Relaxed structures: Cmcm Hf3AlN(010) on Fd-3m C(111)

2 cells of Hf3AlN(010) on 11 of C(111), with [100] along [2-31]; the film is strained by +4.6% and −1.0% in the plane and −0.9% along its normal. The learned potential PET-MAD placed the film on the substrate, for up to three pairs of terminations. DFT then relaxed up to 6 Å on each side of the interface, with the rest of the substrate held and the rest of the film rigid, and the same atoms of each slab alone.

The slab of Fd-3m C(111) alone (154 C and 11 H atoms), relaxed in r2SCAN+rVV10:
165
Lattice="-1.2582 6.5379 0 -8.8076 -2.1793 0 0 0 28" pbc="T T F"
H -7.548 -1.453 7.02
H -8.806 0.726 7.02
H -6.29 0.726 7.02
H -3.773 0.726 7.02
H -1.257 0.726 7.02
H -7.548 2.905 7.02
H -5.031 2.905 7.02
H -2.515 2.905 7.02
H -6.29 5.085 7.02
H -3.773 5.085 7.02
H -1.257 5.085 7.02
C -7.549 -1.453 8.12
C -8.807 0.726 8.12
C -6.291 0.726 8.12
C -3.774 0.726 8.12
C -1.258 0.726 8.12
C -7.549 2.905 8.12
C -5.032 2.905 8.12
C -2.516 2.905 8.12
C -6.291 5.085 8.12
C -3.774 5.085 8.12
C -1.258 5.085 8.12
C -8.807 -0.727 8.604
C -6.29 -0.727 8.604
C -3.774 -0.727 8.604
C -7.549 1.452 8.604
C -5.032 1.452 8.604
C -2.516 1.452 8.604
C -8.807 3.631 8.604
C -6.29 3.631 8.604
C -3.774 3.631 8.604
C -1.258 3.631 8.604
C -2.516 5.811 8.604
C -8.807 -0.727 10.146
C -6.291 -0.727 10.146
C -3.775 -0.727 10.146
C -7.549 1.452 10.146
C -5.033 1.452 10.146
C -2.516 1.452 10.146
C -8.807 3.632 10.146
C -6.291 3.632 10.146
C -3.775 3.632 10.146
C -1.258 3.632 10.146
C -2.516 5.811 10.146
C -7.549 -0.001 10.659
C -5.033 -0.001 10.659
C -2.516 -0.001 10.659
C 0 0 10.659
C -8.807 2.179 10.659
C -6.291 2.179 10.659
C -3.774 2.179 10.659
C -1.258 2.179 10.659
C -7.549 4.358 10.659
C -5.033 4.358 10.659
C -2.516 4.358 10.659
C -7.549 0 12.196
C -5.033 0 12.196
C -2.517 0 12.196
C 0 0 12.196
C -8.808 2.179 12.196
C -6.291 2.179 12.196
C -3.775 2.179 12.196
C -1.258 2.179 12.196
C -7.549 4.359 12.196
C -5.033 4.359 12.196
C -2.517 4.359 12.196
C -7.549 -1.453 12.71
C -8.808 0.726 12.71
C -6.291 0.726 12.71
C -3.775 0.726 12.71
C -1.258 0.726 12.71
C -7.549 2.906 12.71
C -5.033 2.906 12.71
C -2.517 2.906 12.71
C -6.291 5.085 12.71
C -3.775 5.085 12.71
C -1.258 5.085 12.71
C -7.549 -1.453 14.251
C -8.808 0.726 14.251
C -6.291 0.726 14.251
C -3.775 0.726 14.251
C -1.258 0.726 14.251
C -7.549 2.906 14.251
C -5.033 2.906 14.251
C -2.517 2.906 14.251
C -6.291 5.085 14.251
C -3.775 5.085 14.251
C -1.258 5.085 14.251
C -8.808 -0.726 14.765
C -6.291 -0.726 14.765
C -3.775 -0.726 14.765
C -7.549 1.453 14.765
C -5.033 1.453 14.765
C -2.517 1.453 14.765
C -8.808 3.632 14.765
C -6.291 3.632 14.765
C -3.775 3.632 14.765
C -1.258 3.632 14.765
C -2.517 5.812 14.765
C -8.808 -0.726 16.306
C -6.291 -0.726 16.306
C -3.775 -0.726 16.306
C -7.549 1.453 16.306
C -5.033 1.453 16.306
C -2.517 1.453 16.306
C -8.808 3.632 16.306
C -6.291 3.632 16.306
C -3.775 3.632 16.306
C -1.258 3.632 16.306
C -2.517 5.812 16.306
C -7.549 0 16.819
C -5.033 0 16.819
C -2.517 0 16.819
C 0 0 16.819
C -8.808 2.179 16.819
C -6.291 2.179 16.819
C -3.775 2.179 16.819
C -1.258 2.179 16.819
C -7.549 4.359 16.819
C -5.033 4.359 16.819
C -2.517 4.359 16.819
C -7.55 0 18.38
C -5.031 -0.003 18.377
C -2.516 0.002 18.377
C -8.805 2.181 18.374
C -6.289 2.177 18.378
C -3.776 2.178 18.375
C -1.258 2.178 18.373
C -10.064 4.358 18.376
C -7.553 4.358 18.377
C -5.035 4.36 18.378
C -2.518 4.36 18.377
C -7.55 -1.453 18.859
C -8.809 0.728 18.857
C -6.288 0.724 18.863
C -3.774 0.726 18.855
C -1.256 0.726 18.855
C -7.547 2.906 18.854
C -5.032 2.907 18.857
C -2.516 2.906 18.859
C -6.294 5.083 18.859
C -3.777 5.088 18.86
C -1.256 5.084 18.858
C -7.558 -1.443 20.543
C -6.296 0.732 20.539
C -3.78 0.734 20.544
C -1.264 0.736 20.543
C -7.557 2.914 20.545
C -5.04 2.915 20.542
C -2.522 2.915 20.538
C -6.298 5.094 20.544
C -3.781 5.096 20.537
C -1.266 5.096 20.55
C -8.816 0.736 20.554
C -8.815 -0.718 20.819
C -6.298 -0.72 20.812
C -3.782 -0.719 20.811
C -7.554 1.461 20.812
C -5.039 1.46 20.806
C -2.522 1.462 20.808
C -8.815 3.642 20.815
C -6.298 3.642 20.809
C -3.781 3.641 20.805
C -1.266 3.643 20.814
C -2.525 5.821 20.813

The strained slab of Cmcm Hf3AlN(010) alone (12 Al, 36 Hf and 12 N atoms), relaxed in r2SCAN+rVV10:
60
Lattice="-1.2582 6.5379 0 -8.8076 -2.1793 0 0 0 28.8" pbc="T T F"
Hf -8.935 0.952 6.744
Hf -3.463 2.279 6.744
Hf -9.564 4.221 6.744
Hf -4.092 5.548 6.744
Hf -5.884 -0.019 7.596
Hf -6.513 3.25 7.596
N -8.122 -0.554 8.015
N -3.647 0.517 8.016
N -8.751 2.715 8.015
N -4.276 3.786 8.016
Hf -1.481 1.071 8.636
Hf -2.11 4.34 8.636
Hf -8.037 1.177 9.5
Hf -4.36 2.055 9.5
Hf -8.666 4.447 9.5
Hf -4.989 5.324 9.5
Al -5.884 -0.018 10.86
Al -1.795 2.705 10.9
Al -6.513 3.251 10.86
Al -2.424 5.974 10.9
Hf -8.422 -0.666 12.203
Hf -3.345 0.628 12.203
Hf -9.051 2.603 12.203
Hf -3.974 3.897 12.203
Hf -6.198 1.617 13.19
Hf -6.827 4.886 13.19
N -8.397 1.069 13.647
N -3.995 2.167 13.649
N -9.026 4.338 13.647
N -4.624 5.436 13.649
Hf -1.795 2.705 14.104
Hf -2.424 5.974 14.104
Hf -7.743 -0.464 15.094
Hf -4.019 0.434 15.092
Hf -8.372 2.805 15.094
Hf -4.648 3.703 15.092
Al -1.478 1.07 16.44
Al -2.108 4.339 16.44
Al -6.195 1.619 16.47
Al -6.824 4.888 16.47
Hf -8.725 0.984 17.814
Hf -3.673 2.248 17.814
Hf -9.354 4.253 17.814
Hf -4.302 5.516 17.814
Hf -5.882 -0.019 18.795
Hf -6.511 3.25 18.795
N -8.075 -0.549 19.281
N -3.693 0.512 19.28
N -8.704 2.72 19.281
N -4.322 3.781 19.28
Hf -1.483 1.07 19.663
Hf -2.112 4.339 19.663
Hf -8.04 1.189 20.714
Hf -4.358 2.042 20.714
Hf -8.67 4.458 20.714
Hf -4.987 5.311 20.714
Al -1.798 2.712 21.939
Al -2.427 5.981 21.939
Al -5.884 -0.02 22.111
Al -6.513 3.249 22.111

The interface (12 Al, 154 C, 11 H, 36 Hf and 12 N atoms), relaxed in r2SCAN+rVV10:
225
Lattice="-1.2582 6.5379 0 -8.8076 -2.1793 0 0 0 44.8" pbc="T T F"
H -7.548 -1.453 6.641
H -8.806 0.726 6.641
H -6.29 0.726 6.641
H -3.773 0.726 6.641
H -1.257 0.726 6.641
H -7.548 2.905 6.641
H -5.031 2.905 6.641
H -2.515 2.905 6.641
H -6.29 5.085 6.641
H -3.773 5.085 6.641
H -1.257 5.085 6.641
C -7.549 -1.453 7.741
C -8.807 0.726 7.741
C -6.291 0.726 7.741
C -3.774 0.726 7.741
C -1.258 0.726 7.741
C -7.549 2.905 7.741
C -5.032 2.905 7.741
C -2.516 2.905 7.741
C -6.291 5.085 7.741
C -3.774 5.085 7.741
C -1.258 5.085 7.741
C -8.807 -0.727 8.226
C -6.29 -0.727 8.226
C -3.774 -0.727 8.226
C -7.549 1.452 8.226
C -5.032 1.452 8.226
C -2.516 1.452 8.226
C -8.807 3.631 8.226
C -6.29 3.631 8.226
C -3.774 3.631 8.226
C -1.258 3.631 8.226
C -2.516 5.811 8.226
C -8.807 -0.727 9.768
C -6.291 -0.727 9.768
C -3.775 -0.727 9.768
C -7.549 1.452 9.768
C -5.033 1.452 9.768
C -2.516 1.452 9.768
C -8.807 3.632 9.768
C -6.291 3.632 9.768
C -3.775 3.632 9.768
C -1.258 3.632 9.768
C -2.516 5.811 9.768
C -7.549 -0.001 10.28
C -5.033 -0.001 10.28
C -2.516 -0.001 10.28
C 0 0 10.28
C -8.807 2.179 10.28
C -6.291 2.179 10.28
C -3.774 2.179 10.28
C -1.258 2.179 10.28
C -7.549 4.358 10.28
C -5.033 4.358 10.28
C -2.516 4.358 10.28
C -7.549 0 11.818
C -5.033 0 11.818
C -2.517 0 11.818
C 0 0 11.818
C -8.808 2.179 11.818
C -6.291 2.179 11.818
C -3.775 2.179 11.818
C -1.258 2.179 11.818
C -7.549 4.359 11.818
C -5.033 4.359 11.818
C -2.517 4.359 11.818
C -7.549 -1.453 12.331
C -8.808 0.726 12.331
C -6.291 0.726 12.331
C -3.775 0.726 12.331
C -1.258 0.726 12.331
C -7.549 2.906 12.331
C -5.033 2.906 12.331
C -2.517 2.906 12.331
C -6.291 5.085 12.331
C -3.775 5.085 12.331
C -1.258 5.085 12.331
C -7.549 -1.453 13.872
C -8.808 0.726 13.872
C -6.291 0.726 13.872
C -3.775 0.726 13.872
C -1.258 0.726 13.872
C -7.549 2.906 13.872
C -5.033 2.906 13.872
C -2.517 2.906 13.872
C -6.291 5.085 13.872
C -3.775 5.085 13.872
C -1.258 5.085 13.872
C -8.808 -0.726 14.386
C -6.291 -0.726 14.386
C -3.775 -0.726 14.386
C -7.549 1.453 14.386
C -5.033 1.453 14.386
C -2.517 1.453 14.386
C -8.808 3.632 14.386
C -6.291 3.632 14.386
C -3.775 3.632 14.386
C -1.258 3.632 14.386
C -2.517 5.812 14.386
C -8.808 -0.726 15.927
C -6.291 -0.726 15.927
C -3.775 -0.726 15.927
C -7.549 1.453 15.927
C -5.033 1.453 15.927
C -2.517 1.453 15.927
C -8.808 3.632 15.927
C -6.291 3.632 15.927
C -3.775 3.632 15.927
C -1.258 3.632 15.927
C -2.517 5.812 15.927
C -7.549 0 16.441
C -5.033 0 16.441
C -2.517 0 16.441
C 0 0 16.441
C -8.808 2.179 16.441
C -6.291 2.179 16.441
C -3.775 2.179 16.441
C -1.258 2.179 16.441
C -7.549 4.359 16.441
C -5.033 4.359 16.441
C -2.517 4.359 16.441
C -8.793 -2.175 17.983
C -7.547 0.002 18.004
C -5.041 0 18
C -2.517 0.005 17.968
C -8.797 2.182 17.989
C -6.302 2.175 18.005
C -3.785 2.178 17.973
C -1.251 2.178 17.968
C -7.552 4.359 18.004
C -5.041 4.358 17.984
C -2.51 4.361 17.963
C -2.522 2.901 18.447
C -7.539 -1.448 18.523
C -8.804 0.731 18.499
C -6.298 0.727 18.535
C -3.783 0.73 18.488
C -1.249 0.726 18.465
C -7.551 2.906 18.528
C -5.05 2.902 18.494
C -6.299 5.088 18.512
C -3.771 5.087 18.454
C -1.241 5.088 18.479
C -2.518 2.894 19.948
C -1.234 0.73 20.002
C -3.772 5.089 19.956
C -1.243 5.085 20.043
C -7.549 -1.448 20.126
C -8.814 0.72 20.075
C -3.767 0.721 20.05
C -7.557 2.904 20.126
C -5.057 2.903 20.068
C -6.294 5.088 20.093
C -6.312 0.73 20.154
C -3.751 -0.739 20.531
C -2.49 1.426 20.496
C -3.787 3.629 20.487
C -1.299 3.607 20.487
C -2.476 5.829 20.481
C -8.806 -0.719 20.555
C -6.288 -0.723 20.637
C -5.035 1.456 20.617
C -8.799 3.635 20.622
C -6.319 3.652 20.601
C -7.591 1.459 20.656
Al -2.683 2.69 22.021
Al -3.513 5.133 21.99
Hf -9.603 2.311 22.508
Hf -4.198 0.232 22.62
Hf -0.861 0.865 22.587
Hf -5.186 3.159 22.576
Hf -7.74 4.536 23.052
Hf -7.166 0.915 23.211
N -9.286 0.602 23.942
N -9.922 3.86 23.981
N -5.7 4.891 23.968
N -5.118 1.635 24.087
Hf -2.795 2.244 24.624
Hf -3.469 5.38 24.6
Hf -8.614 -0.96 25.363
Hf -5.111 -0.121 25.42
Hf -9.32 2.293 25.443
Hf -5.747 3.188 25.46
Al -2.463 0.555 26.823
Al -3.096 3.822 26.849
Al -7.197 1.102 26.868
Al -7.843 4.37 26.882
Hf -4.652 1.744 28.158
Hf -0.921 2.63 28.157
Hf -5.281 5.013 28.158
Hf -1.55 5.899 28.157
Hf -6.876 -0.536 29.145
Hf -7.505 2.733 29.145
N -4.672 0.014 29.604
N -0.267 1.096 29.602
N -5.302 3.283 29.604
N -0.896 4.365 29.602
Hf -2.473 0.552 30.059
Hf -3.102 3.821 30.059
Hf -9.05 0.652 31.049
Hf -5.326 1.55 31.046
Hf -9.679 3.921 31.049
Hf -5.955 4.819 31.046
Al -6.873 -0.534 32.425
Al -2.785 2.186 32.395
Al -7.502 2.735 32.425
Al -3.415 5.455 32.395
Hf -4.344 0.099 33.778
Hf -0.601 1.006 33.777
Hf -4.973 3.368 33.778
Hf -1.23 4.275 33.777
Hf -7.191 1.097 34.758
Hf -7.82 4.366 34.758
N -5.012 1.633 35.217
N -0.564 2.74 35.219
N -5.641 4.902 35.217
N -1.193 6.009 35.219
Hf -2.789 2.185 35.632
Hf -3.418 5.453 35.632
Hf -8.74 -0.975 36.666
Hf -5.018 -0.099 36.666
Hf -9.369 2.294 36.666
Hf -5.647 3.17 36.666
Al -7.192 1.099 38.075
Al -7.821 4.368 38.075

The strained slab of Cmcm Hf3AlN(010) alone (12 Al, 36 Hf and 12 N atoms), relaxed in r2SCAN+rVV10:
60
Lattice="-1.2582 6.5379 0 -8.8076 -2.1793 0 0 0 30.24" pbc="T T F"
Al -2.937 2.151 6.76
Al -3.566 5.423 6.76
Hf -4.486 0.079 8.118
Hf -0.76 0.957 8.118
Hf -5.113 3.348 8.118
Hf -1.391 4.225 8.118
Hf -7.341 1.063 9.196
Hf -7.971 4.331 9.196
N -5.157 1.617 9.517
N -0.719 2.688 9.517
N -5.786 4.886 9.517
N -1.348 5.957 9.517
Hf -2.938 2.152 9.982
Hf -3.567 5.421 9.982
Hf -8.894 -1.025 11.012
Hf -5.159 -0.118 11.012
Hf -9.523 2.244 11.012
Hf -5.788 3.151 11.012
Al -2.623 0.518 12.321
Al -7.341 1.063 12.347
Al -3.252 3.787 12.321
Al -7.97 4.332 12.347
Hf -4.803 1.709 13.695
Hf -1.072 2.595 13.694
Hf -5.432 4.978 13.695
Hf -1.701 5.864 13.694
Hf -7.026 -0.571 14.682
Hf -7.656 2.698 14.682
N -4.823 -0.021 15.141
N -0.417 1.061 15.139
N -5.452 3.248 15.141
N -1.047 4.33 15.139
Hf -2.623 0.518 15.596
Hf -3.252 3.786 15.596
Hf -9.201 0.617 16.586
Hf -5.477 1.515 16.584
Hf -9.83 3.886 16.586
Hf -6.106 4.784 16.584
Al -2.936 2.151 17.932
Al -3.565 5.42 17.932
Al -7.024 -0.569 17.962
Al -7.653 2.7 17.962
Hf -4.495 0.064 19.315
Hf -0.751 0.971 19.314
Hf -5.124 3.333 19.315
Hf -1.381 4.24 19.314
Hf -7.341 1.062 20.295
Hf -7.971 4.331 20.295
N -5.163 1.598 20.754
N -0.714 2.706 20.756
N -5.792 4.867 20.754
N -1.343 5.975 20.756
Hf -2.94 2.15 21.169
Hf -3.569 5.419 21.169
Hf -8.891 -1.01 22.203
Hf -5.168 -0.134 22.203
Hf -9.52 2.259 22.203
Hf -5.797 3.135 22.203
Al -7.343 1.064 23.612
Al -7.972 4.333 23.612

The interface (12 Al, 154 C, 11 H, 36 Hf and 12 N atoms), relaxed in r2SCAN+rVV10:
225
Lattice="-1.2582 6.5379 0 -8.8076 -2.1793 0 0 0 44.8" pbc="T T F"
H -7.548 -1.453 7.137
H -8.806 0.726 7.137
H -6.29 0.726 7.137
H -3.773 0.726 7.137
H -1.257 0.726 7.137
H -7.548 2.905 7.137
H -5.031 2.905 7.137
H -2.515 2.905 7.137
H -6.29 5.085 7.137
H -3.773 5.085 7.137
H -1.257 5.085 7.137
C -7.549 -1.453 8.237
C -8.807 0.726 8.237
C -6.291 0.726 8.237
C -3.774 0.726 8.237
C -1.258 0.726 8.237
C -7.549 2.905 8.237
C -5.032 2.905 8.237
C -2.516 2.905 8.237
C -6.291 5.085 8.237
C -3.774 5.085 8.237
C -1.258 5.085 8.237
C -8.807 -0.727 8.721
C -6.29 -0.727 8.721
C -3.774 -0.727 8.721
C -7.549 1.452 8.721
C -5.032 1.452 8.721
C -2.516 1.452 8.721
C -8.807 3.631 8.721
C -6.29 3.631 8.721
C -3.774 3.631 8.721
C -1.258 3.631 8.721
C -2.516 5.811 8.721
C -8.807 -0.727 10.263
C -6.291 -0.727 10.263
C -3.775 -0.727 10.263
C -7.549 1.452 10.263
C -5.033 1.452 10.263
C -2.516 1.452 10.263
C -8.807 3.632 10.263
C -6.291 3.632 10.263
C -3.775 3.632 10.263
C -1.258 3.632 10.263
C -2.516 5.811 10.263
C -7.549 -0.001 10.775
C -5.033 -0.001 10.775
C -2.516 -0.001 10.775
C 0 0 10.775
C -8.807 2.179 10.775
C -6.291 2.179 10.775
C -3.774 2.179 10.775
C -1.258 2.179 10.775
C -7.549 4.358 10.775
C -5.033 4.358 10.775
C -2.516 4.358 10.775
C -7.549 0 12.313
C -5.033 0 12.313
C -2.517 0 12.313
C 0 0 12.313
C -8.808 2.179 12.313
C -6.291 2.179 12.313
C -3.775 2.179 12.313
C -1.258 2.179 12.313
C -7.549 4.359 12.313
C -5.033 4.359 12.313
C -2.517 4.359 12.313
C -7.549 -1.453 12.826
C -8.808 0.726 12.826
C -6.291 0.726 12.826
C -3.775 0.726 12.826
C -1.258 0.726 12.826
C -7.549 2.906 12.826
C -5.033 2.906 12.826
C -2.517 2.906 12.826
C -6.291 5.085 12.826
C -3.775 5.085 12.826
C -1.258 5.085 12.826
C -7.549 -1.453 14.367
C -8.808 0.726 14.367
C -6.291 0.726 14.367
C -3.775 0.726 14.367
C -1.258 0.726 14.367
C -7.549 2.906 14.367
C -5.033 2.906 14.367
C -2.517 2.906 14.367
C -6.291 5.085 14.367
C -3.775 5.085 14.367
C -1.258 5.085 14.367
C -8.808 -0.726 14.881
C -6.291 -0.726 14.881
C -3.775 -0.726 14.881
C -7.549 1.453 14.881
C -5.033 1.453 14.881
C -2.517 1.453 14.881
C -8.808 3.632 14.881
C -6.291 3.632 14.881
C -3.775 3.632 14.881
C -1.258 3.632 14.881
C -2.517 5.812 14.881
C -8.808 -0.726 16.422
C -6.291 -0.726 16.422
C -3.775 -0.726 16.422
C -7.549 1.453 16.422
C -5.033 1.453 16.422
C -2.517 1.453 16.422
C -8.808 3.632 16.422
C -6.291 3.632 16.422
C -3.775 3.632 16.422
C -1.258 3.632 16.422
C -2.517 5.812 16.422
C -7.549 0 16.936
C -5.033 0 16.936
C -2.517 0 16.936
C 0 0 16.936
C -8.808 2.179 16.936
C -6.291 2.179 16.936
C -3.775 2.179 16.936
C -1.258 2.179 16.936
C -7.549 4.359 16.936
C -5.033 4.359 16.936
C -2.517 4.359 16.936
C -8.806 -2.177 18.483
C -7.548 -0.002 18.477
C -5.033 0 18.486
C -2.513 -0.002 18.48
C -8.809 2.181 18.474
C -6.295 2.179 18.475
C -3.771 2.179 18.468
C -1.262 2.18 18.479
C -7.55 4.358 18.485
C -5.031 4.363 18.481
C -2.523 4.354 18.485
C -7.543 -1.453 18.998
C -8.809 0.729 18.979
C -6.302 0.726 18.989
C -3.764 0.729 18.977
C -1.258 0.728 18.992
C -7.554 2.905 18.99
C -5.03 2.91 18.96
C -2.521 2.901 18.995
C -6.29 5.082 18.998
C -3.774 5.085 19.008
C -1.263 5.084 18.977
C -8.795 0.737 20.524
C -6.31 0.725 20.544
C -3.754 0.734 20.523
C -5.028 2.902 20.48
C -1.262 5.084 20.519
C -7.538 -1.447 20.574
C -1.254 0.732 20.558
C -7.552 2.901 20.572
C -2.529 2.897 20.562
C -6.287 5.071 20.58
C -3.777 5.081 20.611
C -8.792 -0.727 21.031
C -3.761 -0.715 21.049
C -5.035 1.438 20.967
C -8.794 3.638 21.048
C -6.293 3.615 21.028
C -1.286 3.639 21.032
C -6.29 -0.723 21.089
C -7.561 1.455 21.075
C -2.508 1.452 21.075
C -3.774 3.618 21.083
C -2.525 5.829 21.061
Al -4.904 0.045 22.527
Al -5.182 2.733 22.539
Al -0.545 2.497 22.629
Al -1.244 5.484 22.636
Hf -7.178 -0.969 23.539
Hf -2.267 0.314 23.493
Hf -7.649 2.244 23.6
Hf -2.868 3.396 23.574
Hf -5.622 4.543 24.739
Hf -5.006 1.284 24.864
N -7.828 4.034 25.012
N -3.454 5.041 24.985
N -7.197 0.681 25.12
N -2.78 1.806 25.1
Hf -0.586 2.366 25.506
Hf -1.233 5.589 25.471
Hf -6.606 -0.849 26.529
Hf -2.759 0.08 26.485
Hf -7.243 2.445 26.518
Hf -3.395 3.367 26.53
Al -0.281 0.71 27.846
Al -0.91 3.979 27.846
Al -4.998 1.259 27.876
Al -5.627 4.528 27.876
Hf -7.539 0.609 29.22
Hf -2.462 1.903 29.221
Hf -8.168 3.878 29.22
Hf -3.091 5.172 29.221
Hf -4.686 -0.377 30.208
Hf -5.315 2.892 30.208
N -6.885 -0.925 30.665
N -2.482 0.173 30.667
N -7.514 2.344 30.665
N -3.112 3.442 30.667
Hf -0.283 0.711 31.122
Hf -0.912 3.98 31.122
Hf -6.86 0.811 32.112
Hf -3.136 1.709 32.11
Hf -7.489 4.08 32.112
Hf -3.765 4.978 32.11
Al -4.681 -0.377 33.403
Al -0.596 2.344 33.447
Al -5.31 2.892 33.403
Al -1.225 5.613 33.447
Hf -7.256 -1.03 34.841
Hf -2.115 0.273 34.846
Hf -7.886 2.239 34.841
Hf -2.744 3.542 34.846
Hf -5.001 1.256 35.671
Hf -5.63 4.525 35.671
N -7.134 0.71 36.285
N -2.869 1.802 36.291
N -7.763 3.979 36.285
N -3.498 5.071 36.291
Hf -0.596 2.344 36.776
Hf -1.225 5.613 36.776
Hf -6.335 -0.804 37.623
Hf -3.047 0.042 37.625
Hf -6.964 2.465 37.623
Hf -3.676 3.311 37.625

The strained slab of Cmcm Hf3AlN(010) alone (12 Al, 36 Hf and 12 N atoms), relaxed in r2SCAN+rVV10:
60
Lattice="-1.2582 6.5379 0 -8.8076 -2.1793 0 0 0 28.8" pbc="T T F"
Al -0.488 2.358 6.744
Al -1.118 5.632 6.755
Al -4.609 -0.288 6.968
Al -5.178 2.832 6.968
Hf -7.162 -1.03 8.121
Hf -2.009 0.305 8.113
Hf -7.778 2.237 8.112
Hf -2.621 3.573 8.119
Hf -5.522 4.54 9.135
Hf -4.893 1.271 9.213
N -7.094 0.713 9.548
N -2.691 1.829 9.548
N -7.716 3.984 9.536
N -3.327 5.096 9.535
Hf -0.489 2.36 10.017
Hf -1.118 5.629 10.015
Hf -6.457 -0.829 11.009
Hf -2.699 0.088 11.008
Hf -7.087 2.455 11.008
Hf -3.328 3.372 11.008
Al -0.174 0.724 12.336
Al -0.803 3.993 12.336
Al -4.891 1.273 12.366
Al -5.52 4.542 12.366
Hf -7.432 0.623 13.71
Hf -2.356 1.917 13.711
Hf -8.062 3.892 13.71
Hf -2.985 5.186 13.711
Hf -4.58 -0.363 14.698
Hf -5.209 2.906 14.698
N -6.778 -0.911 15.155
N -2.376 0.187 15.157
N -7.407 2.358 15.155
N -3.005 3.456 15.157
Hf -0.176 0.725 15.612
Hf -0.805 3.994 15.612
Hf -6.754 0.825 16.602
Hf -3.03 1.723 16.599
Hf -7.383 4.094 16.602
Hf -3.659 4.992 16.599
Al -4.575 -0.363 17.892
Al -0.489 2.358 17.937
Al -5.204 2.906 17.892
Al -1.118 5.627 17.937
Hf -7.15 -1.017 19.331
Hf -2.008 0.286 19.335
Hf -7.779 2.253 19.331
Hf -2.637 3.555 19.335
Hf -4.894 1.269 20.161
Hf -5.523 4.538 20.161
N -7.028 0.724 20.775
N -2.762 1.816 20.781
N -7.657 3.993 20.775
N -3.391 5.085 20.781
Hf -0.489 2.357 21.266
Hf -1.119 5.627 21.266
Hf -6.229 -0.79 22.113
Hf -2.94 0.056 22.115
Hf -6.858 2.479 22.113
Hf -3.569 3.325 22.115
